Relaxed structures: amorphous SiO2/HfO2 with an oxide layer of 75% Dy and 25% Mo

Each slab has the added oxide between SiO2 below and HfO2 above. Learned potentials melted, quenched and relaxed it. DFT then relaxed only its middle, for up to 12 steps.

A slab (Dy6Hf24Mo2O111Si24), relaxed in r2SCAN:
167
Lattice="10.5 0 0 0 10.5 0 0 0 30" pbc="T T F"
O 4.412 6.795 5.442
O 7.144 5.593 5.543
O 6.762 8.245 5.582
O 9.366 8.758 5.59
O 7.743 0.365 5.776
O 1.712 7.989 5.772
O 9.973 4.476 6.025
O 1.966 5.513 5.978
Si 6.051 6.814 5.957
Si 2.872 6.86 6.163
Si 7.913 9.271 6.171
O 7.751 3.126 6.321
Si 8.308 4.665 6.347
Si 0.274 8.526 6.41
O 5.55 1.588 6.452
Si 7.18 1.645 6.651
Si 0.908 4.649 6.884
O 0.64 10.018 6.901
O 3.124 0.401 7.003
O 1.903 3.441 7.407
Si 4.538 0.977 7.57
O 5.881 6.712 7.569
O 10.245 7.582 7.61
O 8.402 5.485 7.744
O 3.268 7.054 7.74
O 7.734 9.245 7.819
Si 1.796 0.036 7.872
O 4.245 4.676 7.945
O 7.498 1.3 8.229
O 0.429 5.288 8.316
Si 4.544 6.226 8.327
Si 3.195 3.532 8.419
Si 9.655 6.299 8.395
O 5.365 10.351 8.42
O 4.045 2.17 8.528
O 1.057 1.199 8.767
Si 6.973 10.341 8.778
O 2.264 9.379 8.918
O 9.146 6.843 9.828
O 2.757 4.094 9.863
O 4.654 6.349 9.915
O 7.263 10.178 10.309
Si 0.789 1.104 10.395
Si 2.418 9.292 10.524
O 9.817 1.486 10.904
O 3.849 9.943 10.954
O 1.133 10.148 11.011
O 1.806 2.087 11.173
Si 2.026 3.686 11.207
O 6.817 6.611 11.188
Si 8.361 7.016 11.239
O 0.568 4.417 11.252
Si 5.352 5.938 11.326
O 2.339 7.871 11.322
O 5.428 4.394 11.75
O 8.45 8.518 11.865
Si 7.508 9.842 11.862
O 9.104 6.001 12.24
Si 9.914 4.645 12.371
Si 4.556 10.17 12.41
Si 9.327 1.726 12.46
O 8.96 3.341 12.48
O 4.444 6.711 12.452
O 6.055 9.534 12.506
O 8.138 0.627 12.621
O 2.858 3.888 12.578
O 4.604 1.227 12.735
Si 3.156 7.616 12.708
Hf 4.792 3.202 13.283
O 3.66 9.073 13.354
O 10.406 1.574 13.653
O 0.319 4.851 13.722
O 2.183 7.016 13.893
O 6.677 2.726 14.201
Dy 1.6 2.996 14.305
O 1.186 9.91 14.417
O 5.194 4.721 14.71
Si 1.099 5.987 14.681
O 3.597 2.521 14.861
O 2.011 4.88 15.45
O 10.486 6.851 15.376
O 7.851 5.255 15.518
Mo 0.233 0.373 15.563
Mo 6.729 3.9 15.557
Dy 2.681 8.791 15.709
O 9.1 10.406 15.773
O 4.714 7.464 15.922
O 0.796 2.05 16.099
O 4.485 10.158 16.251
Dy 3.831 5.529 16.56
Dy 4.19 1.708 16.8
Hf 5.777 8.745 16.793
O 7.503 2.966 16.918
O 5.254 3.715 16.898
O 2.241 7.091 16.93
O 1.249 10.072 16.938
Dy 9.189 6.507 17.038
O 7.412 7.745 17.43
O 2.745 1.558 18.413
O 2.696 5.068 18.52
O 10.499 5.272 18.502
O 10.246 8.066 18.483
O 5.454 1.749 18.643
O 7.839 5.268 18.644
O 5.177 8.393 18.615
O 5.295 5.327 18.748
O 0.025 1.483 18.79
Hf 6.494 3.51 18.752
Hf 1.547 6.874 18.848
Dy 1.319 3.339 18.859
O 2.437 8.742 18.914
Hf 1.486 0.012 19.001
Hf 6.581 6.856 19.171
O 8.132 3.066 19.885
O 8.27 10.227 19.88
Hf 9.33 5.117 20.192
Hf 9.386 8.605 20.226
Hf 9.209 1.419 20.252
Hf 4.195 1.595 20.255
Hf 3.919 5.06 20.283
Hf 3.986 8.745 20.319
O 2.921 3.288 20.403
O 2.91 6.83 20.399
O 8.138 7.016 20.404
O 2.864 0.06 20.491
O 5.475 3.457 20.645
O 0.075 3.492 20.671
O 0.193 6.759 20.686
O 0.233 10.217 20.675
O 5.393 6.953 20.784
O 5.312 10.335 20.76
O 9.503 5.113 22.35
O 4.251 1.615 22.374
O 9.505 1.614 22.35
O 4.25 5.114 22.373
O 4.25 8.614 22.374
O 9.503 8.613 22.35
O 1.533 1.607 22.559
O 6.778 1.616 22.558
O 1.532 5.109 22.557
O 6.777 5.114 22.558
O 1.532 8.61 22.559
O 6.775 8.615 22.56
Hf 0.418 3.358 22.835
Hf 0.417 6.859 22.835
Hf 0.418 10.359 22.838
Hf 5.662 3.364 22.856
Hf 5.662 6.863 22.855
Hf 5.662 10.365 22.855
Hf 8.255 1.613 23.938
Hf 8.255 5.112 23.937
Hf 8.254 8.613 23.938
Hf 2.998 1.608 23.957
Hf 2.997 5.108 23.955
Hf 2.998 8.608 23.957
O 4.293 3.362 24.331
O 9.548 3.36 24.306
O 4.293 6.86 24.33
O 9.547 6.864 24.305
O 4.293 10.362 24.33
O 9.546 10.363 24.305
O 1.85 3.358 24.373
O 7.108 3.365 24.374
O 1.85 6.858 24.373
O 7.108 6.863 24.372
O 1.85 10.358 24.378
O 7.107 10.366 24.373

A slab (Dy6Hf24Mo2O111Si24), relaxed in r2SCAN:
167
Lattice="10.5 0 0 0 10.5 0 0 0 30" pbc="T T F"
O 4.008 6.889 5.39
O 0.987 2.714 5.528
O 1.86 5.415 5.516
O 1.375 8.033 5.574
O 0.278 0.039 5.72
O 5.607 4.732 5.76
O 6.736 7.254 5.775
O 9.162 8.438 5.928
Si 2.464 6.873 5.987
O 5.872 1.86 6.111
Si 0.933 4.253 6.149
Si 5.41 6.345 6.084
Si 0.179 8.973 6.227
O 9.908 4.815 6.255
Si 1.073 1.298 6.38
O 6.916 9.828 6.373
O 2.594 0.757 6.601
Si 6.163 3.413 6.577
O 7.766 3.491 6.596
Si 7.649 8.38 6.566
Si 6.219 0.589 7.108
Si 8.824 4.387 7.396
O 2.664 7.051 7.607
O 1.383 4.031 7.679
O 5.21 6.527 7.683
O 4.829 0.07 7.804
O 0.377 8.959 7.825
O 0.527 1.597 7.909
Si 3.307 0.58 8.056
O 5.564 3.476 8.078
O 8.032 5.595 8.075
O 7.292 1.156 8.22
O 7.77 8.082 8.176
Si 3.836 6.4 8.534
O 9.531 3.603 8.636
O 3.392 2.081 8.678
Si 0.557 3.048 8.658
O 3.46 4.846 8.656
Si 4.21 3.451 8.942
O 2.446 10.055 9.018
Si 8.032 6.826 9.114
Si 1.073 9.227 9.304
Si 7.462 1.674 9.727
O 9.39 7.017 9.92
O 1.358 7.732 9.955
O 8.995 1.41 10.059
O 1.248 2.905 10.101
O 4.249 6.825 10.079
O 6.871 6.75 10.195
O 7.106 3.202 10.253
O 4.524 3.3 10.518
O 0.352 10.02 10.544
O 6.517 0.715 10.664
O 0.519 5.236 10.796
Si 0.245 6.83 10.763
Si 5.551 6.581 11.059
Si 5.899 3.551 11.312
Si 0.926 3.802 11.435
Hf 9.911 0.949 11.657
O 5.757 5.113 11.772
O 10.319 2.835 12.144
O 5.551 7.71 12.231
Si 6.633 0.928 12.272
O 0.181 7.359 12.275
O 6.096 2.476 12.547
O 2.072 4.046 12.531
O 8.191 0.697 12.698
O 5.657 10.336 12.964
Si 5.061 8.864 13.238
O 0.534 0.121 13.486
Dy 1.409 8.506 13.467
O 3.495 8.816 13.46
Dy 1.85 4.25 14.573
O 0.37 2.539 14.833
O 5.809 8.528 14.756
O 1.469 6.499 14.975
Mo 0.379 0.84 15.172
O 3.896 4.184 15.324
O 0.359 8.861 15.529
O 6.396 5.137 15.597
O 6.38 2.546 15.927
Si 5.43 3.902 15.915
O 1.77 0.644 16.095
Si 0.608 7.328 16.073
O 9.248 0.634 16.16
O 9.547 6.947 16.357
Mo 5.399 8.802 16.498
O 4.299 10.077 16.518
O 8.959 3.691 16.932
Dy 7.938 5.608 16.946
Dy 8.775 9.036 16.905
Hf 7.962 2.048 17.035
O 1.368 4.167 16.983
O 4.438 7.37 16.993
Dy 3.139 5.428 17.27
O 7.004 7.77 17.357
O 6.761 10.271 17.355
O 4.959 3.996 17.497
O 1.414 7.221 17.487
Hf 0.27 3.742 18.579
O 9.49 2.067 18.802
O 6.915 2.166 18.811
O 9.628 8.688 18.859
O 6.935 5.272 18.962
O 9.566 5.533 18.957
Hf 5.725 0.391 19.116
O 4.716 9.132 19.053
O 4.409 1.934 19.192
O 4.27 5.56 19.189
Dy 5.779 7.173 19.208
Hf 0.434 7.072 19.305
Hf 5.543 3.726 19.43
O 1.558 5.307 19.453
O 1.625 2.772 19.674
O 7.322 0.008 20.235
O 2.118 0.06 20.412
O 2.079 7.573 20.369
Hf 8.517 1.98 20.526
Hf 2.979 1.824 20.615
Hf 8.293 5.36 20.599
O 7.436 7.356 20.57
Hf 3.07 5.711 20.725
Hf 8.679 9.035 20.654
Hf 3.381 9.127 20.655
O 7.103 3.659 20.858
O 9.665 3.743 21.003
O 4.652 0.253 21.118
O 4.183 3.817 21.059
O 4.484 7.242 21.141
O 9.912 7.253 21.104
O 9.656 0.3 21.153
O 8.568 2.01 22.746
O 8.572 5.512 22.743
O 8.568 9.02 22.743
O 3.318 2.006 22.757
O 3.318 5.506 22.758
O 3.314 9.013 22.758
O 0.6 2.011 22.949
O 0.6 5.508 22.945
O 5.846 5.511 22.944
O 5.844 9.011 22.945
O 5.846 2.008 22.951
O 0.597 9.012 22.951
Hf 4.729 0.259 23.241
Hf 9.983 0.262 23.231
Hf 4.732 3.759 23.238
Hf 9.985 3.759 23.228
Hf 4.731 7.26 23.238
Hf 9.987 7.26 23.227
Hf 2.069 2.007 24.343
Hf 7.323 2.008 24.334
Hf 2.068 5.505 24.341
Hf 7.322 5.511 24.328
Hf 2.067 9.009 24.344
Hf 7.321 9.011 24.33
O 3.365 0.258 24.719
O 8.617 0.262 24.706
O 3.366 3.755 24.714
O 8.616 3.761 24.699
O 3.366 7.258 24.714
O 8.619 7.263 24.696
O 0.922 0.261 24.765
O 6.176 0.258 24.763
O 0.921 3.76 24.765
O 6.177 3.763 24.759
O 0.924 7.257 24.759
O 6.178 7.261 24.758

A slab (Dy6Hf24Mo2O111Si24), relaxed in r2SCAN:
167
Lattice="10.5 0 0 0 10.5 0 0 0 30" pbc="T T F"
O 7.545 0.778 5.421
O 10.329 0.141 5.537
O 1.851 8.677 5.649
O 4.796 1.503 5.765
O 2.276 0.732 5.915
O 6.737 3.185 5.933
O 2.401 5.958 5.867
Si 8.825 0.057 6.149
O 8.548 8.969 6.144
Si 6.364 1.635 6.178
O 4.416 7.71 6.15
Si 1.202 10.078 6.242
O 6.147 5.694 6.345
Si 2.773 7.508 6.302
O 2.776 3.269 6.425
Si 3.366 1.736 6.532
Si 2.027 4.667 6.835
O 0.393 4.509 6.881
Si 6.69 4.343 7.045
O 9.346 6.672 7.085
Si 5.548 6.995 7.106
Si 8.456 7.984 7.41
O 8.212 4.478 7.588
O 6.854 7.806 7.618
O 8.913 0.657 7.681
Si 9.656 5.201 7.696
O 6.475 1.238 7.76
O 0.888 9.844 7.833
O 2.497 7.604 7.902
O 3.584 1.217 8.047
O 5.593 3.934 8.188
O 2.55 5.073 8.323
O 4.798 6.534 8.467
Si 7.773 1.135 8.744
O 9.142 8.653 8.715
Si 3.217 6.475 8.813
Si 0.05 9.358 9.135
O 10.115 5.268 9.244
O 7.645 2.645 9.347
Si 6.187 3.43 9.582
Si 3.886 1.491 9.678
O 7.426 0.137 9.968
O 4.854 2.712 10.04
O 0.724 8.053 9.962
O 0.015 0.011 10.288
O 4.816 0.339 10.43
O 3.171 6.676 10.365
O 2.584 2.013 10.535
O 6.538 4.426 10.802
Si 10 4.763 10.796
O 0.836 3.902 10.967
Si 6.317 0.498 11.127
O 8.897 3.802 11.5
O 9.89 6.197 11.54
Si 0.354 7.493 11.456
Si 2.14 3.206 11.577
O 6.812 1.952 11.727
O 3.144 4.483 11.829
Si 3.07 6.103 11.847
Si 7.362 3.492 11.875
Si 0.485 10.175 11.867
O 2.042 9.864 12.06
O 10.181 8.756 12.205
O 1.679 6.913 12.31
O 6.387 9.984 12.386
O 4.149 6.73 12.837
O 10.498 0.851 12.873
O 1.899 2.637 13.069
O 6.969 3.909 13.383
Dy 2.852 8.618 13.632
Si 0.838 1.732 13.981
O 6.445 7.961 14.284
Mo 6.329 9.745 14.259
O 6.003 1.447 14.396
O 4.416 9.948 14.488
O 0.929 8.921 14.646
Si 6.411 2.995 14.654
Dy 5.185 5.984 14.679
O 10.311 2.615 14.848
O 7.898 10.07 14.906
O 1.853 0.955 14.968
O 4.99 3.728 15.021
Dy 3.905 1.583 15.301
O 3.608 7.224 15.361
O 7.516 3.142 15.787
Mo 0.63 9.348 16.324
O 5.993 9.505 16.424
O 10.067 0.265 16.537
Hf 9.293 2.881 16.54
O 10.022 8.01 16.616
Dy 7.799 8.182 16.608
O 6.004 6.696 16.686
O 2.508 9.364 16.74
Hf 4.333 8.341 16.837
O 9.704 4.683 16.96
O 4.296 1.412 17.35
O 8.289 1.842 18.154
Dy 6.18 0.484 18.319
O 0.724 1.756 18.431
O 8.03 6.951 18.402
O 4.09 7.11 18.408
O 8.037 9.592 18.412
O 0.729 9.584 18.518
Dy 2.632 0.448 18.582
O 7.729 4.465 18.618
O 4.417 4.566 18.598
O 0.987 6.879 18.589
O 4.472 9.593 18.566
O 1.099 4.419 18.714
Hf 6.189 5.754 18.671
Hf 9.772 5.658 18.757
Hf 9.682 0.481 18.9
Hf 2.635 5.745 19.074
O 6.096 2.049 19.847
O 2.822 2.058 20.036
Hf 0.939 3.007 20.083
Hf 7.886 3.104 20.063
Hf 4.472 3.234 20.142
O 6.124 7.187 20.075
Hf 0.894 8.283 20.122
Hf 7.921 8.339 20.089
Hf 4.393 8.4 20.17
O 9.647 7.198 20.304
O 9.601 1.914 20.378
O 9.655 4.452 20.441
O 2.669 7.168 20.499
O 2.641 9.706 20.509
O 6.211 9.69 20.53
O 2.727 4.492 20.649
O 6.157 4.515 20.591
O 9.631 9.728 20.556
O 0.917 3.331 22.227
O 4.419 3.331 22.224
O 7.921 3.333 22.223
O 0.911 8.582 22.22
O 4.42 8.581 22.22
O 7.93 8.583 22.22
O 0.918 0.61 22.414
O 4.419 0.606 22.415
O 7.921 0.609 22.411
O 0.916 5.857 22.416
O 4.417 5.856 22.416
O 7.918 5.859 22.412
Hf 2.665 4.742 22.709
Hf 6.168 4.743 22.706
Hf 9.666 4.74 22.707
Hf 2.666 9.995 22.703
Hf 6.171 9.994 22.701
Hf 9.669 9.99 22.705
Hf 0.918 2.075 23.809
Hf 4.419 2.078 23.806
Hf 7.921 2.076 23.805
Hf 0.915 7.329 23.804
Hf 4.418 7.328 23.803
Hf 7.92 7.328 23.802
O 2.668 0.929 24.23
O 6.17 0.929 24.229
O 9.668 0.925 24.232
O 2.668 3.371 24.182
O 6.17 3.37 24.177
O 9.664 3.368 24.181
O 2.667 6.182 24.232
O 6.168 6.181 24.23
O 9.665 6.177 24.232
O 2.664 8.622 24.171
O 6.171 8.621 24.171
O 9.669 8.62 24.182

A slab (Dy6Hf24Mo2O111Si24), relaxed in r2SCAN:
167
Lattice="10.5 0 0 0 10.5 0 0 0 30" pbc="T T F"
O 6.318 6.711 5.431
O 3.939 5.173 5.454
O 8.316 8.392 5.61
O 1.421 1.264 5.685
O 1.202 4.577 5.749
O 9.181 1.003 5.751
O 3.978 0.631 5.886
O 8.992 4.563 5.948
O 5.67 9.144 5.918
O 0.269 9.429 5.886
O 10.44 6.802 5.957
O 6.534 1.057 6.11
Si 5.37 5.598 6.123
Si 6.825 8.054 6.192
Si 0.126 0.5 6.268
O 6.305 4.277 6.279
Si 2.709 4.539 6.342
Si 9.786 8.22 6.316
Si 10.389 5.257 6.43
Si 5.329 0.082 6.56
Si 2.78 1.459 6.554
O 3.137 3.019 6.639
Si 7.97 1.132 6.833
Si 7.769 4.099 6.937
O 8.038 2.604 7.468
O 4.993 6.322 7.523
O 2.613 5.385 7.726
O 7.034 8.044 7.821
O 0.086 0.824 7.881
O 9.595 8.329 7.931
O 8.042 10.459 7.944
O 2.591 0.856 8.055
O 10.423 5.112 8.065
O 5.168 0.045 8.183
O 7.86 4.992 8.287
Si 8.206 8.943 8.51
Si 3.793 6.082 8.566
Si 1.27 0.757 8.982
O 3.141 7.511 9.15
Si 9.235 4.966 9.157
O 1.514 9.725 9.537
Si 4.968 0.379 9.723
O 4.284 5.273 9.855
O 4.282 1.797 10.145
O 9.388 3.611 10.052
Si 2.742 8.78 10.088
O 8.195 8.886 10.112
O 1.127 1.76 10.204
O 9.036 6.178 10.205
O 6.482 0.492 10.306
O 4.081 9.677 10.342
O 6.509 5.77 11.133
Si 4.926 5.363 11.364
Si 8.036 5.989 11.485
Si 9.164 3.274 11.633
O 2.183 8.416 11.589
Si 4.346 2.367 11.682
Si 8.546 8.902 11.688
Si 6.907 0.943 11.8
Si 1.339 1.824 11.822
O 7.979 2.174 11.825
O 4.996 3.809 11.837
O 10.128 9.018 11.904
O 2.791 2.443 12.166
O 0.053 2.723 12.299
O 8.731 4.724 12.299
O 8.225 7.396 12.303
O 5.446 1.369 12.444
O 4.17 6.29 12.388
O 7.702 10.121 12.383
O 1.322 0.357 12.491
Si 1.118 9.248 12.515
O 1.249 8.586 13.979
Dy 9.812 6.826 14.208
Dy 3.202 6.981 14.234
O 1.28 5.88 14.473
O 4.217 9.086 14.54
O 7.826 5.8 14.576
O 8.981 8.783 14.593
O 3.475 1.357 14.729
O 6.492 0.549 14.79
Mo 4.697 0.2 15.141
O 5.018 5.74 15.286
Hf 8.279 10.288 15.457
O 10.07 0.527 15.852
Mo 6.676 5.647 15.898
Dy 0.795 9.06 16.198
O 10.118 7.127 16.364
O 2.67 7.325 16.489
Dy 1.232 1.986 16.613
O 10.181 3.656 16.61
Dy 1.085 5.426 16.621
O 4.692 0.211 16.87
O 2.575 3.835 16.903
O 7.304 4.263 16.877
O 6.971 7.057 16.885
O 2.101 10.441 17.099
O 7.965 9.621 17.271
Hf 8.867 3.567 18.155
Dy 8.815 7.43 18.157
Hf 3.571 7.202 18.253
O 10.194 1.842 18.436
O 7.631 1.909 18.363
O 4.755 5.455 18.415
O 4.82 8.831 18.418
O 10.197 9.18 18.391
O 9.741 5.427 18.521
O 2.326 1.947 18.566
O 4.77 2.124 18.577
Hf 3.416 0.113 18.669
Hf 8.78 0.294 18.736
Hf 3.429 3.721 18.708
O 2.051 5.871 18.769
O 2.416 8.6 19.113
O 7.237 3.982 19.685
O 7.156 7.237 19.699
Hf 6.173 2.086 19.892
Hf 5.991 5.517 20.042
O 7.239 10.488 19.969
Hf 0.925 1.991 20.084
Hf 0.576 5.345 20.059
Hf 5.927 8.898 20.053
Hf 0.793 9.103 20.093
O 1.977 3.772 20.187
O 1.985 0.254 20.27
O 4.715 0.163 20.441
O 9.941 3.626 20.43
O 10.283 7.257 20.442
O 9.935 0.238 20.506
O 4.786 3.772 20.526
O 4.656 7.193 20.527
O 0.64 1.959 22.153
O 5.891 1.96 22.155
O 0.641 5.468 22.151
O 5.891 5.465 22.155
O 0.643 8.966 22.152
O 5.892 8.966 22.155
O 3.364 1.969 22.349
O 8.613 1.97 22.348
O 3.364 5.468 22.349
O 8.612 5.469 22.347
O 3.364 8.968 22.348
O 8.615 8.967 22.348
Hf 4.479 0.218 22.638
Hf 9.729 0.219 22.636
Hf 4.478 3.719 22.641
Hf 9.727 3.72 22.638
Hf 4.479 7.22 22.638
Hf 9.729 7.218 22.636
Hf 1.893 1.966 23.737
Hf 7.144 1.966 23.739
Hf 1.892 5.467 23.737
Hf 7.144 5.468 23.739
Hf 1.893 8.967 23.737
Hf 7.145 8.967 23.738
O 0.6 0.218 24.109
O 5.851 0.219 24.111
O 0.6 3.72 24.107
O 5.85 3.717 24.112
O 0.6 7.22 24.109
O 5.85 7.221 24.111
O 3.041 0.218 24.162
O 8.292 0.217 24.161
O 3.041 3.717 24.165
O 8.291 3.719 24.165
O 3.041 7.217 24.163
O 8.292 7.216 24.163

A slab (Dy6Hf24Mo2O111Si24), relaxed in r2SCAN:
167
Lattice="10.5 0 0 0 10.5 0 0 0 30" pbc="T T F"
O 1.486 5.811 5.408
O 1.448 0.438 5.702
O 2.027 2.975 5.664
O 0.643 8.482 5.765
O 9.312 0.175 6.083
O 3.98 1.221 6.079
Si 1.259 4.335 6.121
O 6.756 0.891 6.245
O 10.128 4.132 6.161
Si 1.515 7.2 6.317
O 5.111 9.277 6.326
Si 0.287 9.986 6.324
Si 2.407 1.551 6.398
O 3.102 7.544 6.531
Si 5.26 0.381 6.65
Si 8.188 0.898 7.057
Si 4.492 8.036 7.209
O 7.865 5.227 7.338
O 8.543 2.497 7.384
Si 9.067 4.085 7.416
O 5.612 6.841 7.405
O 1.867 4.511 7.625
O 0.76 6.857 7.723
O 0.387 9.993 7.947
O 2.063 1.444 8.028
Si 6.961 6.324 8.203
O 5.217 0.581 8.251
O 8.077 10.421 8.402
Si 0.943 5.465 8.544
O 7.754 7.709 8.636
O 10.018 4.666 8.667
O 4.125 8.691 8.666
Si 0.948 0.635 8.948
Si 7.819 9.158 9.35
Si 4.861 9.972 9.359
O 10.387 1.691 9.562
O 6.485 5.598 9.573
O 6.315 9.399 9.944
O 1.586 5.763 9.975
O 1.287 10.13 10.197
O 9.133 9.191 10.279
O 4.048 4.984 10.4
O 4.2 0.099 10.72
Si 5.624 5.008 10.794
Si 9.806 1.846 11.092
O 8.255 2.192 11.065
O 6.049 3.506 11.142
Si 2.726 5.578 11.089
Si 10.485 9.605 11.062
O 0.086 3.076 11.754
O 3.123 6.989 11.791
O 0.42 8.272 11.849
O 10.101 0.457 11.904
O 7.723 7.82 12.021
Si 7.012 2.561 12.053
O 5.75 5.97 12.119
Si 4.912 0.217 12.191
O 6.215 1.14 12.191
O 2.078 4.625 12.256
O 10.086 5.677 12.275
Si 0.478 4.338 12.624
O 5.308 9.187 12.638
Si 10.498 7.119 12.899
Mo 6.281 7.599 12.855
Si 2.831 7.413 13.34
O 3.98 0.868 13.408
O 7.394 3.225 13.442
O 2.694 8.995 13.493
O 1.372 6.745 13.725
O 9.433 7.79 13.891
O 0.474 4.024 14.199
O 4.097 3.524 14.367
O 3.818 6.717 14.406
O 8.553 10.199 14.444
O 6.633 7.389 14.505
Si 4.237 1.972 14.658
Dy 2.43 4.726 15.026
Mo 9.672 9.079 15.242
Hf 3.074 9.915 15.189
O 5.676 1.766 15.335
O 0.644 10.045 15.346
Dy 6.819 3.754 15.484
O 4.943 9.441 15.595
O 3.15 1.348 15.722
Dy 6.905 0.104 15.968
O 0.193 7.503 15.992
Dy 10.051 3.287 16.206
O 8.563 4.842 16.337
Dy 4.846 7.327 16.447
O 8.188 1.972 16.475
O 1.729 3.455 16.634
O 5.965 5.479 16.551
O 2.638 8.601 16.639
O 8.496 8.997 16.628
O 2.369 6.058 16.855
Si 1.482 7.434 16.885
Hf 7.488 5.663 17.899
O 6.455 7.605 18.038
Dy 2.917 1.998 18.056
O 6.791 0.203 18.191
O 7.001 3.646 18.336
O 4.301 3.773 18.347
O 4.11 0.03 18.432
O 9.725 3.314 18.355
O 1.099 7.824 18.387
O 9.279 0.129 18.575
Hf 8.162 1.934 18.628
O 8.934 7.103 18.605
O 3.868 7.214 18.622
Hf 8.001 8.95 18.749
O 1.575 0.387 18.79
Hf 2.903 5.168 18.844
Hf 2.707 9.121 19.043
O 1.921 3.377 19.419
O 6.514 5.594 19.805
O 1.255 5.674 19.847
Hf 5.58 3.655 19.938
Hf 5.434 0.276 19.957
Hf 10.44 7.183 20.03
Hf 5.403 7.269 19.995
Hf 0.093 0.079 20.075
O 6.754 1.906 20.14
Hf 0.111 3.853 20.065
O 6.583 8.974 20.204
O 4.222 1.95 20.409
O 9.591 1.956 20.469
O 4.076 5.387 20.483
O 1.312 8.94 20.487
O 9.264 8.949 20.462
O 4.075 9.003 20.53
O 9.374 5.426 20.553
O 0.028 0.211 22.148
O 5.281 0.202 22.16
O 0.03 3.709 22.151
O 5.285 3.704 22.157
O 0.032 7.206 22.152
O 5.285 7.197 22.163
O 2.754 0.197 22.344
O 2.755 3.696 22.346
O 8.001 0.212 22.352
O 8.003 3.714 22.357
O 2.759 7.196 22.351
O 8.003 7.209 22.355
Hf 3.871 1.949 22.637
Hf 9.116 1.961 22.636
Hf 3.873 5.445 22.641
Hf 9.118 5.46 22.641
Hf 3.871 8.948 22.642
Hf 9.116 8.961 22.635
Hf 1.281 0.199 23.732
Hf 6.532 0.207 23.745
Hf 1.282 3.697 23.735
Hf 6.532 3.707 23.747
Hf 1.283 7.197 23.736
Hf 6.534 7.204 23.75
O 5.238 1.956 24.114
O 10.489 1.957 24.108
O 5.235 5.448 24.122
O 10.487 5.455 24.114
O 5.235 8.954 24.121
O 10.485 8.961 24.106
O 2.43 1.946 24.159
O 7.681 1.958 24.167
O 2.428 5.444 24.16
O 7.68 5.46 24.173
O 2.426 8.947 24.159
O 7.678 8.958 24.164
